Relaxed structures: Pm-3m ThTe(110) on Fddd InOF(100)

4 cells of ThTe(110) on 2 of InOF(100), with [1-1-1] along [01-1]; the film is strained by +3.6% and −1.4% in the plane and −0.9% along its normal. The learned potential PET-MAD placed the film on the substrate, for up to three pairs of terminations. DFT then relaxed up to 6 Å on each side of the interface, with the rest of the substrate held and the rest of the film rigid, and the same atoms of each slab alone.

The interface (44 F, 44 In, 44 O, 20 Te and 20 Th atoms), relaxed in r2SCAN+rVV10:
172
Lattice="6.6107 0 0 -2.5734 12.9685 0 0 0 48" pbc="T T F"
F 1.167 0.88 7.408
F -0.12 7.365 7.408
O 3.797 2.24 8.935
O 2.511 8.724 8.935
In 1.622 1.986 8.951
O 1.707 4.08 9.046
In 0.335 8.47 8.951
O 0.42 10.565 9.046
In 3.78 4.215 9.407
In 2.494 10.7 9.407
F -0.969 5.085 9.534
F -2.255 11.57 9.534
F -0.238 1.673 9.963
F -1.525 8.157 9.963
In 0.893 5.169 10.645
In -0.394 11.653 10.645
O 2.239 0.848 10.698
In 4.409 1.276 10.684
O 0.952 7.332 10.698
In 3.122 7.76 10.684
O 3.117 5.634 10.795
O 1.83 12.118 10.795
F 4.416 3.374 11.454
F 3.129 9.858 11.454
F 1.043 3.311 11.704
F -0.244 9.795 11.704
In 1.074 1.32 12.444
In -0.213 7.805 12.444
O 5.526 0.945 12.489
O -0.235 5.61 12.456
O 4.239 7.429 12.489
O -1.522 12.094 12.456
In 4.233 5.269 12.59
In 2.947 11.753 12.59
F 2.996 1.722 13.306
F 1.709 8.207 13.306
F 2.338 4.923 13.432
F 1.051 11.408 13.432
In 4.902 1.944 14.248
O 0.436 2.356 14.248
O 4.888 4.129 14.248
In 0.422 4.54 14.248
In 3.615 8.429 14.248
O -0.85 8.84 14.248
O 3.601 10.613 14.248
In -0.865 11.024 14.248
F 1.653 0 15.129
F 4.958 0 15.129
F 0.366 6.484 15.129
F 3.671 6.484 15.129
In 1.597 1.944 16.009
O 3.742 2.356 16.009
O 1.582 4.129 16.009
In 3.727 4.54 16.009
In 0.31 8.429 16.009
O 2.455 8.84 16.009
O 0.296 10.613 16.009
In 2.441 11.024 16.009
F -0.322 1.621 16.89
F -0.965 4.863 16.89
F -1.608 8.105 16.89
F -2.252 11.348 16.89
O 2.226 0.886 17.771
In 4.371 1.298 17.771
In 0.953 5.187 17.771
O 3.098 5.598 17.771
O 0.939 7.371 17.771
In 3.084 7.782 17.771
In -0.334 11.671 17.771
O 1.812 12.082 17.771
F 1.009 3.242 18.651
F 4.315 3.242 18.651
F -0.277 9.726 18.651
F 3.028 9.726 18.651
O 5.531 0.886 19.532
In 1.065 1.298 19.532
In 4.259 5.187 19.532
O -0.207 5.598 19.532
O 4.244 7.371 19.532
In -0.221 7.782 19.532
In 2.972 11.671 19.532
O -1.494 12.082 19.532
F 2.984 1.621 20.413
F 2.34 4.863 20.413
F 1.697 8.105 20.413
F 1.054 11.348 20.413
In 4.902 1.944 21.293
O 0.436 2.356 21.293
O 4.888 4.129 21.293
In 0.422 4.54 21.293
In 3.615 8.429 21.293
O -0.85 8.84 21.293
O 3.601 10.613 21.293
In -0.865 11.024 21.293
F 3.783 6.482 22.05
F -1.13 12.911 22.184
F 5.05 0.075 22.36
F 0.407 6.409 22.454
In 3.577 4.547 22.855
In 1.575 1.881 22.99
O 3.726 2.372 23.005
O 1.484 4.059 23.099
In 0.284 8.496 23.117
O 2.449 8.857 23.123
O 0.29 10.674 23.132
In 2.467 11.048 23.096
F 4.967 8.124 23.967
F 5.44 4.767 24.076
F -0.3 1.889 24.208
F 4.309 11.345 24.288
O 3.03 5.769 24.54
In 0.915 5.385 24.623
O 2.201 0.868 24.704
In 4.335 1.323 24.78
In 3.111 7.857 24.926
O 1.865 12.129 24.934
O 0.851 7.44 24.969
In -0.261 11.711 24.96
F 3.228 3.272 25.492
F -0.656 9.871 25.872
In 4.336 5.002 25.981
F 2.542 9.498 26.054
F -0.181 4.639 26.309
In 1.33 1.785 26.47
In 3.18 11.545 26.608
O 4.336 7.04 26.749
O 4.83 1.645 26.819
In 0.002 8.027 26.911
O -0.433 12.632 26.997
F 2.127 5.6 27.145
O 4.346 4.396 28.015
F 0.682 10.534 28.074
Th 5.428 2.562 28.527
Th 3.462 6.311 28.756
Th -0.836 12.117 28.941
Te 2.197 2.378 29.81
Th 1.068 9.114 29.843
Te 4.402 9.241 29.821
Te 0.125 5.94 29.899
Te 2.323 12.565 29.927
Th 1.203 4.239 32.432
Th 3.543 1.088 32.471
Te 4.497 4.289 32.535
Th -1.068 7.525 32.47
Te -0.001 10.802 32.505
Th 3.294 10.827 32.489
Te 2.228 7.588 32.55
Te 0.237 1.081 32.686
Te 2.384 2.688 35.192
Th 5.689 2.688 35.192
Te 0.087 5.93 35.192
Th 3.393 5.93 35.192
Th 1.097 9.172 35.192
Te 4.402 9.172 35.192
Th -1.199 12.414 35.192
Te 2.106 12.414 35.192
Te 0.225 1.071 37.842
Te 4.54 4.313 37.842
Te 2.244 7.555 37.842
Te -0.053 10.797 37.842
Th 3.53 1.077 37.895
Th 1.234 4.319 37.895
Th -1.062 7.561 37.895
Th 3.252 10.803 37.895
Th 5.687 2.696 40.342
Th 3.391 5.938 40.342
Th 1.095 9.181 40.342
Th -1.202 12.423 40.342
Te 2.383 2.699 40.702
Te 0.087 5.941 40.702
Te 4.402 9.183 40.702
Te 2.106 12.425 40.702

The strained slab of Pm-3m ThTe(110) alone (20 Te and 20 Th atoms), relaxed in r2SCAN+rVV10:
40
Lattice="6.6107 0 0 -2.5734 12.9685 0 0 0 25.6" pbc="T T F"
Te 2.552 2.898 7.292
Te 0.256 6.141 7.292
Te 4.571 9.383 7.292
Te 2.275 12.625 7.292
Th 5.858 2.898 7.578
Th 3.562 6.14 7.578
Th 1.265 9.382 7.578
Th -1.031 12.624 7.578
Te 0.395 1.277 10.101
Th 3.701 1.277 10.053
Th 1.405 4.519 10.053
Te 4.71 4.519 10.101
Th -0.892 7.761 10.053
Te 2.414 7.761 10.101
Te 0.118 11.004 10.101
Th 3.423 11.004 10.053
Te 2.553 2.898 12.799
Th 5.858 2.898 12.799
Te 0.257 6.14 12.799
Th 3.562 6.14 12.799
Th 1.266 9.382 12.799
Te 4.571 9.382 12.799
Th -1.03 12.624 12.799
Te 2.275 12.624 12.799
Te 0.394 1.281 15.449
Te 4.709 4.523 15.449
Te 2.413 7.765 15.449
Te 0.117 11.007 15.449
Th 3.699 1.287 15.502
Th 1.403 4.529 15.502
Th -0.893 7.771 15.502
Th 3.422 11.013 15.502
Th 5.856 2.906 17.949
Th 3.56 6.148 17.949
Th 1.264 9.39 17.949
Th -1.032 12.633 17.949
Te 2.552 2.909 18.308
Te 0.256 6.151 18.308
Te 4.571 9.393 18.308
Te 2.275 12.636 18.308
